Relaxed structures: Ag on InAs(110)

The contact is strained to fit the semiconductor's face, in one or more orientations, and the learned potential PET-MAD chose the terminations. DFT then relaxed each cell, with the semiconductor's middle held.

A periodic cell with two interfaces (Ag66As36In36), relaxed in r2SCAN:
138
Lattice="4.319 6.1079 0 -8.6379 6.1079 0 -1.7069 2.4549 40.4263" pbc="T T T"
In -4.319 6.108 1.08
In 0 6.108 1.08
As -6.478 7.635 1.08
As -2.159 7.635 1.08
As 2.159 7.635 1.08
In -4.319 12.216 1.08
In -2.16 3.054 3.239
As -4.319 4.581 3.239
As 0 4.581 3.239
In -6.478 9.162 3.239
In -2.16 9.162 3.239
As -4.319 10.689 3.239
In -4.319 6.108 5.399
In 0 6.108 5.399
As -6.478 7.635 5.399
As -2.16 7.635 5.399
As 2.159 7.635 5.399
In -4.319 12.216 5.399
In -2.175 3.071 7.548
In -6.486 9.178 7.549
As -4.32 10.689 7.547
As -4.323 4.603 7.571
As -0.011 4.588 7.562
In -2.155 9.171 7.557
In -0.021 6.094 9.745
As -6.477 7.62 9.68
As 2.125 7.626 9.68
As -2.153 7.656 9.721
In -4.335 12.246 9.683
In -4.301 6.122 9.75
In -6.484 9.12 11.833
In -2.176 2.92 11.906
As -0.032 4.59 11.922
In -2.212 9.194 11.869
As -4.377 10.789 11.873
As -4.311 4.684 11.979
Ag -3.613 6.508 14.003
Ag 1.514 7.121 14.146
Ag -6.388 7.648 14.248
Ag -4.395 12.08 14.167
Ag -0.487 2.619 14.283
Ag -5.97 4.884 14.301
Ag -0.826 5.464 14.273
Ag -1.315 8.171 14.332
Ag -4.023 9.24 14.278
Ag -3.233 3.737 14.413
Ag -6.777 10.439 14.364
Ag -2.502 5.321 16.626
Ag 2.597 5.855 16.616
Ag -5.244 6.397 16.603
Ag -0.134 6.955 16.635
Ag -8.02 7.496 16.617
Ag -2.942 8.059 16.64
Ag -3.3 10.853 16.62
Ag -2.12 2.516 16.679
Ag 0.222 4.179 16.678
Ag -5.654 9.171 16.667
Ag -0.558 9.724 16.709
Ag -1.409 4.058 19.038
Ag -4.148 5.167 19.031
Ag 0.952 5.726 19.031
Ag -6.905 6.274 19.008
Ag -1.799 6.835 19.015
Ag 3.305 7.375 19.014
Ag -4.55 7.925 19.01
Ag 0.56 8.484 19.042
Ag -7.3 9.039 19.02
Ag -2.196 9.605 19.029
Ag -4.936 10.714 19.016
Ag -0.295 2.807 21.391
Ag -3.051 3.923 21.403
Ag -5.799 5.038 21.406
Ag -0.704 5.596 21.414
Ag -3.444 6.698 21.425
Ag 1.67 7.244 21.439
Ag -6.177 7.8 21.413
Ag -1.071 8.362 21.418
Ag -3.829 9.472 21.38
Ag -6.587 10.581 21.39
Ag -4.239 12.248 21.405
Ag -7.834 7.686 23.75
Ag -5.432 9.364 23.742
Ag -1.929 2.711 23.76
Ag 0.42 4.372 23.756
Ag -2.332 5.481 23.821
Ag -5.06 6.56 23.837
Ag 0.046 7.124 23.816
Ag -2.723 8.259 23.761
Ag -0.339 9.915 23.777
Ag -3.107 11.047 23.776
Ag -5.875 12.111 23.83
Ag -7.08 9.24 26.005
Ag -1.193 4.275 26.125
Ag -9.489 7.558 26.113
Ag 0.774 8.627 26.149
Ag -1.994 9.837 26.063
Ag -1.62 7.04 26.176
Ag -4.332 8.103 26.159
Ag -4.704 10.951 26.159
Ag -3.949 5.348 26.262
Ag -6.685 6.509 26.283
Ag 1.147 5.89 26.41
As -8.17 10.185 28.448
In -6.037 8.435 28.518
As -3.871 10.094 28.502
In -1.75 2.468 28.56
As -3.913 4.062 28.557
In -1.699 8.504 28.598
In -3.873 5.529 30.74
In 0.486 5.515 30.676
As -6.045 7.026 30.742
In -3.87 11.599 30.683
As -6.005 13.156 30.714
As -1.694 7.007 30.751
In -1.697 2.463 32.871
As -3.863 3.979 32.879
In -6.035 8.577 32.878
In -1.71 8.575 32.877
As -8.183 10.108 32.856
As -3.871 10.094 32.864
In -3.866 5.509 35.028
In 0.453 5.509 35.028
As -6.026 7.036 35.028
As -1.707 7.036 35.028
In -3.866 11.617 35.028
As -6.026 13.144 35.028
In -1.707 2.455 37.187
As -3.866 3.982 37.187
In -6.026 8.563 37.187
In -1.707 8.563 37.187
As -8.185 10.09 37.187
As -3.866 10.09 37.187
In -3.866 5.509 39.347
In 0.453 5.509 39.347
As -6.026 7.036 39.347
As -1.707 7.036 39.347
In -3.866 11.617 39.347
As -6.026 13.144 39.347

A periodic cell with two interfaces (Ag90As48In48), relaxed in r2SCAN:
186
Lattice="-8.6379 0 0 -4.319 -12.2159 0 0.1852 -4.5328 40.6559" pbc="T T T"
In -8.638 -12.216 1.08
In -4.319 -12.216 1.08
As -10.797 -10.689 1.08
As -6.478 -10.689 1.08
In -8.638 -6.108 1.08
In -4.319 -6.108 1.08
As -6.478 -4.581 1.08
As -2.159 -4.581 1.08
In -10.797 -9.162 3.239
In -6.478 -9.162 3.239
As -8.638 -7.635 3.239
As -4.319 -7.635 3.239
In -6.478 -3.054 3.239
In -2.159 -3.054 3.239
As -8.638 -1.527 3.239
As -4.319 -1.527 3.239
In -8.638 -12.216 5.399
In -4.319 -12.216 5.399
As -10.797 -10.689 5.399
As -6.478 -10.689 5.399
In -8.638 -6.108 5.399
In -4.319 -6.108 5.399
As -6.478 -4.581 5.399
As -2.159 -4.581 5.399
In -10.816 -9.111 7.519
In -6.486 -9.121 7.545
As -4.315 -1.575 7.516
As -8.653 -7.602 7.575
As -4.331 -7.595 7.582
In -6.486 -3.071 7.567
In -2.159 -3.096 7.59
As -8.649 -1.551 7.554
In -8.65 -12.201 9.602
As -10.801 -10.701 9.6
In -4.328 -12.196 9.682
As -6.498 -10.7 9.658
As -6.485 -4.628 9.709
In -4.328 -6.166 9.839
In -8.671 -6.102 9.776
As -2.199 -4.568 9.807
As -4.482 -1.38 11.832
In -10.705 -9.374 11.861
In -6.541 -9.354 11.918
As -4.291 -7.801 11.949
In -6.539 -3.162 11.885
In -2.252 -2.925 11.902
As 0.018 -1.395 11.922
As -8.62 -7.615 11.957
Ag -9.692 -11.752 13.658
Ag -3.929 -11.79 13.928
Ag -6.807 -11.728 14.106
Ag -6.831 -6.875 14.223
Ag -8.233 -4.421 14.192
Ag -5.398 -4.422 14.24
Ag -9.702 -6.865 14.284
Ag -3.945 -6.856 14.325
Ag -2.494 -4.428 14.294
Ag -8.269 -9.395 14.385
Ag -6.8 -1.96 14.439
Ag -3.929 -1.954 14.399
Ag -1.067 -1.984 14.4
Ag -11.115 -9.479 14.548
Ag -5.351 -9.38 14.456
Ag -11.123 -12.459 16.61
Ag -8.258 -12.483 16.626
Ag -5.365 -12.484 16.624
Ag -8.247 -7.631 16.684
Ag -5.386 -7.618 16.708
Ag -2.485 -7.618 16.711
Ag -9.682 -5.191 16.666
Ag -6.817 -5.197 16.658
Ag -3.943 -5.189 16.683
Ag -5.371 -2.734 16.747
Ag -2.492 -2.727 16.733
Ag -9.664 -10.08 16.823
Ag -6.819 -10.085 16.765
Ag -3.947 -10.082 16.825
Ag -8.249 -2.739 16.752
Ag -9.684 -13.28 19.093
Ag -6.799 -13.286 19.093
Ag -3.922 -13.28 19.096
Ag -9.683 -8.397 19.142
Ag -6.804 -8.41 19.131
Ag -3.925 -8.396 19.141
Ag -8.245 -5.973 19.107
Ag -5.37 -5.97 19.118
Ag -2.482 -5.964 19.116
Ag -6.802 -3.534 19.113
Ag -3.922 -3.525 19.095
Ag -1.048 -3.527 19.105
Ag -11.12 -10.867 19.174
Ag -8.237 -10.875 19.158
Ag -5.37 -10.871 19.163
Ag -11.107 -14.084 21.496
Ag -8.226 -14.089 21.484
Ag -5.345 -14.084 21.494
Ag -8.229 -9.214 21.522
Ag -5.345 -9.207 21.53
Ag -2.47 -9.203 21.534
Ag -8.232 -4.326 21.507
Ag -5.347 -4.326 21.494
Ag -2.467 -4.322 21.499
Ag -9.669 -11.66 21.587
Ag -6.789 -11.663 21.576
Ag -3.913 -11.656 21.597
Ag -9.662 -6.77 21.555
Ag -6.792 -6.775 21.556
Ag -3.909 -6.763 21.551
Ag -9.65 -14.857 23.855
Ag -6.755 -14.856 23.866
Ag -12.524 -14.843 23.88
Ag -9.657 -9.967 23.919
Ag -6.759 -9.976 23.904
Ag -6.753 -5.094 23.915
Ag -3.879 -5.087 23.918
Ag -1.015 -5.093 23.922
Ag -8.204 -12.495 23.995
Ag -5.339 -12.451 24.031
Ag -11.068 -12.446 24.048
Ag -3.879 -9.96 23.953
Ag -8.209 -7.549 23.992
Ag -5.316 -7.535 23.991
Ag -2.448 -7.527 23.995
Ag -8.211 -10.82 26.155
Ag -6.758 -3.307 26.201
Ag -3.893 -3.305 26.158
Ag -0.992 -3.338 26.21
Ag -11.066 -10.745 26.33
Ag -5.342 -10.735 26.273
Ag -8.198 -5.817 26.316
Ag -9.635 -8.257 26.394
Ag -6.754 -8.252 26.363
Ag -3.865 -8.252 26.445
Ag -5.291 -5.8 26.376
Ag -2.461 -5.794 26.421
Ag -3.886 -13.104 26.55
Ag -6.766 -13.157 26.766
Ag -9.635 -13.125 26.987
As -6.326 -15.056 28.719
As -6.319 -9.237 28.733
As -1.969 -9.104 28.732
In -4.069 -4.619 28.728
In -8.39 -4.378 28.72
As -10.459 -15.066 28.772
In -8.516 -10.839 28.848
In -4.087 -10.79 28.79
In -6.293 -7.606 30.834
As -8.429 -6.021 30.83
In -1.953 -7.562 30.888
As -4.131 -6.075 30.923
In -10.606 -13.703 31.03
In -6.284 -13.688 30.982
As -4.116 -12.192 31.006
As -8.452 -12.201 31.076
As -10.615 -15.27 33.135
As -6.28 -15.252 33.108
In -8.438 -10.586 33.142
In -4.128 -10.599 33.114
As -6.284 -9.069 33.07
As -1.963 -9.077 33.078
In -8.45 -4.577 33.065
In -4.125 -4.551 33.087
In -10.612 -13.695 35.257
In -6.293 -13.695 35.257
As -8.453 -12.168 35.257
As -4.134 -12.168 35.257
In -6.293 -7.587 35.257
In -1.974 -7.587 35.257
As -8.453 -6.06 35.257
As -4.134 -6.06 35.257
As -10.612 -15.222 37.417
As -6.293 -15.222 37.417
In -8.453 -10.641 37.417
In -4.134 -10.641 37.417
As -6.293 -9.114 37.417
As -1.974 -9.114 37.417
In -8.453 -4.533 37.417
In -4.134 -4.533 37.417
In -10.612 -13.695 39.576
In -6.293 -13.695 39.576
As -8.453 -12.168 39.576
As -4.134 -12.168 39.576
In -6.293 -7.587 39.576
In -1.974 -7.587 39.576
As -8.453 -6.06 39.576
As -4.134 -6.06 39.576

A periodic cell with two interfaces (Ag85As56In56), relaxed in r2SCAN:
197
Lattice="8.6379 0 0 0 12.2159 0 -3.1459 -3.0865 44.1647" pbc="T T T"
In 0 0 1.08
In 4.319 0 1.08
As 2.16 1.527 1.08
As 6.478 1.527 1.08
In 0 6.108 1.08
In 4.319 6.108 1.08
As 2.16 7.635 1.08
As 6.478 7.635 1.08
In 2.16 3.054 3.239
In 6.478 3.054 3.239
As 0 4.581 3.239
As 4.319 4.581 3.239
In 2.16 9.162 3.239
In 6.478 9.162 3.239
As 0 10.689 3.239
As 4.319 10.689 3.239
In 0 0 5.399
In 4.319 0 5.399
As 2.159 1.527 5.399
As 6.478 1.527 5.399
In 0 6.108 5.399
In 4.319 6.108 5.399
As 2.159 7.635 5.399
As 6.478 7.635 5.399
In 2.154 3.059 7.546
As -0.009 4.571 7.544
As 4.312 4.581 7.541
In 6.469 3.056 7.551
In 2.147 9.181 7.554
In 6.477 9.178 7.557
As -0.008 10.718 7.583
As 4.312 10.705 7.569
In 4.304 0.018 9.747
As 2.15 1.559 9.708
As 6.46 1.556 9.718
In -0.02 6.095 9.697
In 4.307 6.139 9.673
As 2.126 7.629 9.697
As 6.48 7.639 9.71
In -0.012 0.032 9.765
In 2.088 9.183 11.834
As 4.294 10.632 11.835
In 2.116 3.074 11.876
In 6.455 3.055 11.899
As -0.037 4.628 11.913
As 4.293 4.645 11.867
In 6.498 9.183 11.863
As -0.024 10.759 11.941
As 2.173 1.346 13.906
As 6.38 1.324 13.945
In 4.266 6.374 13.909
In -0.065 6.31 13.971
In 4.239 -0.374 14.209
As 2.088 7.91 14.187
As 6.434 7.953 14.23
In -0.018 -0.293 14.417
Ag 3.047 3.738 14.911
Ag 5.927 3.785 14.948
Ag 1.616 9.791 16.016
Ag 7.347 9.776 16.036
Ag 4.481 9.802 16.118
Ag 4.493 1.685 16.318
Ag 7.392 1.755 16.345
Ag 1.584 5.736 16.284
Ag 1.595 1.762 16.389
Ag 7.347 5.713 16.386
Ag 4.463 5.645 16.517
Ag 0.161 -0.464 17.501
Ag 3.049 -0.432 17.588
Ag 5.927 -0.416 17.619
Ag 0.158 7.818 17.678
Ag 3.042 7.821 17.683
Ag 5.909 7.825 17.69
Ag 0.165 3.749 17.773
Ag 3.021 3.692 17.851
Ag 5.936 3.679 17.86
Ag -1.276 9.833 19.101
Ag 1.603 9.841 19.096
Ag 4.485 9.823 19.127
Ag -1.245 1.592 19.157
Ag 1.589 1.583 19.164
Ag 4.475 1.601 19.173
Ag -1.29 5.786 19.226
Ag 1.613 5.785 19.197
Ag 4.487 5.782 19.287
Ag 0.174 -0.407 20.613
Ag 3.043 -0.398 20.616
Ag 5.928 -0.392 20.609
Ag 0.175 3.689 20.645
Ag 0.172 7.828 20.612
Ag 3.038 7.829 20.65
Ag 3.043 3.679 20.685
Ag 5.928 3.672 20.674
Ag 5.933 7.83 20.66
Ag -1.265 1.617 22.088
Ag 1.616 1.624 22.094
Ag 4.498 1.616 22.102
Ag -1.261 5.757 22.077
Ag 1.614 5.774 22.087
Ag 4.487 5.764 22.125
Ag -1.259 9.84 22.098
Ag 1.615 9.822 22.101
Ag 4.498 9.84 22.098
Ag 0.194 3.677 23.512
Ag 3.059 3.693 23.544
Ag 5.941 3.673 23.512
Ag 0.199 7.823 23.543
Ag 5.945 7.826 23.54
Ag 0.195 -0.398 23.579
Ag 3.071 -0.412 23.577
Ag 5.954 -0.399 23.587
Ag 3.07 7.827 23.58
Ag -1.229 5.777 24.907
Ag -1.219 1.601 25.031
Ag 1.671 1.586 25.015
Ag 4.51 1.598 25.011
Ag 1.646 5.78 24.988
Ag 4.549 5.785 24.988
Ag -1.221 9.815 25.072
Ag 1.656 9.841 25.095
Ag 4.544 9.821 25.093
Ag 0.232 3.684 26.345
Ag 5.983 3.692 26.335
Ag 3.104 3.754 26.391
Ag 0.248 7.812 26.506
Ag 3.112 7.799 26.516
Ag 6.001 7.797 26.512
Ag 0.221 -0.409 26.61
Ag 5.983 -0.405 26.57
Ag 3.115 -0.453 26.671
Ag -1.192 5.628 27.673
Ag 1.651 1.751 27.786
Ag 4.543 1.784 27.797
Ag -1.268 1.747 27.915
Ag 1.673 5.736 27.932
Ag 4.6 5.675 27.853
Ag -1.191 9.793 28.033
Ag 4.582 9.767 28.121
Ag 1.681 9.82 28.156
Ag 0.166 3.741 29.312
Ag 3.144 3.691 29.336
In 3.4 -0.356 29.795
In -0.923 -0.402 29.939
As 5.588 7.888 29.891
As 1.263 7.985 30.023
As 5.587 1.331 30.108
In -0.833 6.363 30.243
As 1.192 1.309 30.29
In 3.376 6.41 30.291
In 5.557 3.007 32.169
As -0.962 -1.592 32.334
As 3.389 -1.511 32.26
In 1.222 3.032 32.33
As -0.941 4.604 32.255
As 3.395 4.583 32.256
In 5.505 9.124 32.291
In 1.246 9.193 32.391
In -0.984 -0.006 34.431
In 3.382 0.002 34.413
As 5.522 1.555 34.41
As 5.51 7.592 34.449
As 1.197 1.502 34.478
In -0.968 6.077 34.475
In 3.367 6.061 34.491
As 1.207 7.578 34.474
As -0.978 -1.547 36.597
As 3.348 -1.537 36.585
In 1.181 3.022 36.623
In 5.51 3.015 36.605
As -0.975 4.543 36.622
As 3.347 4.528 36.63
In 1.189 9.144 36.611
In 5.5 9.138 36.606
In -0.986 -0.033 38.766
In 3.333 -0.033 38.766
As 1.173 1.495 38.766
As 5.492 1.495 38.766
In -0.986 6.075 38.766
In 3.333 6.075 38.766
As 1.173 7.602 38.766
As 5.492 7.602 38.766
As -0.986 -1.56 40.925
As 3.333 -1.56 40.925
In 1.173 3.021 40.925
In 5.492 3.021 40.925
As -0.986 4.548 40.925
As 3.333 4.548 40.925
In 1.173 9.129 40.925
In 5.492 9.129 40.925
In -0.986 -0.033 43.085
In 3.333 -0.033 43.085
As 1.173 1.495 43.085
As 5.492 1.495 43.085
In -0.986 6.075 43.085
In 3.333 6.075 43.085
As 1.173 7.602 43.085
As 5.492 7.602 43.085

A periodic cell with two interfaces (Ag46As24In24), relaxed in r2SCAN:
94
Lattice="0 6.1079 0 -8.6379 0 0 -4.2283 0.2511 41.0707" pbc="T T T"
As -6.478 1.527 1.08
As -2.159 1.527 1.08
In -8.638 6.108 1.08
In -4.319 6.108 1.08
In -6.478 3.054 3.239
In -2.16 3.054 3.239
As -8.638 4.581 3.239
As -4.319 4.581 3.239
As -6.478 1.527 5.399
As -2.159 1.527 5.399
In -8.638 6.108 5.399
In -4.319 6.108 5.399
As -8.642 4.572 7.537
As -4.317 4.571 7.537
In -2.159 3.049 7.582
In -6.481 3.057 7.557
As -6.481 1.513 9.693
In -8.676 6.095 9.699
In -4.285 6.099 9.695
As -2.159 1.562 9.78
In -6.471 3.087 11.895
As -8.687 4.554 11.879
As -4.261 4.562 11.874
In -2.162 2.84 12.176
Ag -7.817 0.713 12.824
Ag -4.978 0.751 12.841
Ag -9.295 5.188 14.546
Ag -3.508 5.184 14.544
Ag -9.327 2.214 14.628
Ag -6.396 5.133 14.638
Ag -6.41 2.236 14.694
Ag -3.475 2.213 14.657
Ag -7.852 0.615 16.561
Ag -4.947 0.617 16.565
Ag -2.077 0.584 16.555
Ag -7.854 3.721 16.62
Ag -4.945 3.717 16.622
Ag -2.077 3.759 16.616
Ag -6.396 2.15 18.559
Ag -9.282 2.155 18.554
Ag -3.507 2.156 18.558
Ag -9.269 5.24 18.615
Ag -6.395 5.237 18.601
Ag -3.522 5.24 18.61
Ag -7.833 3.686 20.541
Ag -4.952 3.686 20.539
Ag -10.711 0.646 20.567
Ag -7.83 0.651 20.573
Ag -4.953 0.651 20.572
Ag -10.71 3.689 20.551
Ag -9.273 2.172 22.524
Ag -6.388 2.191 22.518
Ag -3.505 2.174 22.526
Ag -9.258 5.214 22.538
Ag -3.519 5.213 22.535
Ag -6.387 5.211 22.561
Ag -10.703 0.627 24.503
Ag -7.822 0.671 24.511
Ag -4.946 0.67 24.51
Ag -10.701 3.695 24.523
Ag -7.823 3.676 24.547
Ag -4.944 3.677 24.547
Ag -9.288 2.141 26.504
Ag -6.38 2.129 26.505
Ag -3.471 2.141 26.505
Ag -9.265 5.231 26.479
Ag -3.499 5.231 26.473
Ag -6.384 5.325 26.508
Ag -7.855 3.73 28.349
Ag -4.904 3.735 28.344
As -10.688 1.943 28.976
In -8.632 0.201 29.059
In -4.105 0.201 29.055
As -6.37 1.691 29.324
In -10.694 3.28 31.306
As -8.554 4.846 31.346
As -4.196 4.847 31.343
In -6.375 3.326 31.438
In -8.557 0.256 33.519
In -4.207 0.255 33.518
As -10.701 1.788 33.502
As -6.381 1.754 33.553
In -10.707 3.305 35.672
In -6.388 3.305 35.672
As -8.547 4.832 35.672
As -4.228 4.832 35.672
In -8.547 0.251 37.832
In -4.228 0.251 37.832
As -10.707 1.778 37.832
As -6.388 1.778 37.832
In -10.707 3.305 39.991
In -6.388 3.305 39.991
As -8.547 4.832 39.991
As -4.228 4.832 39.991
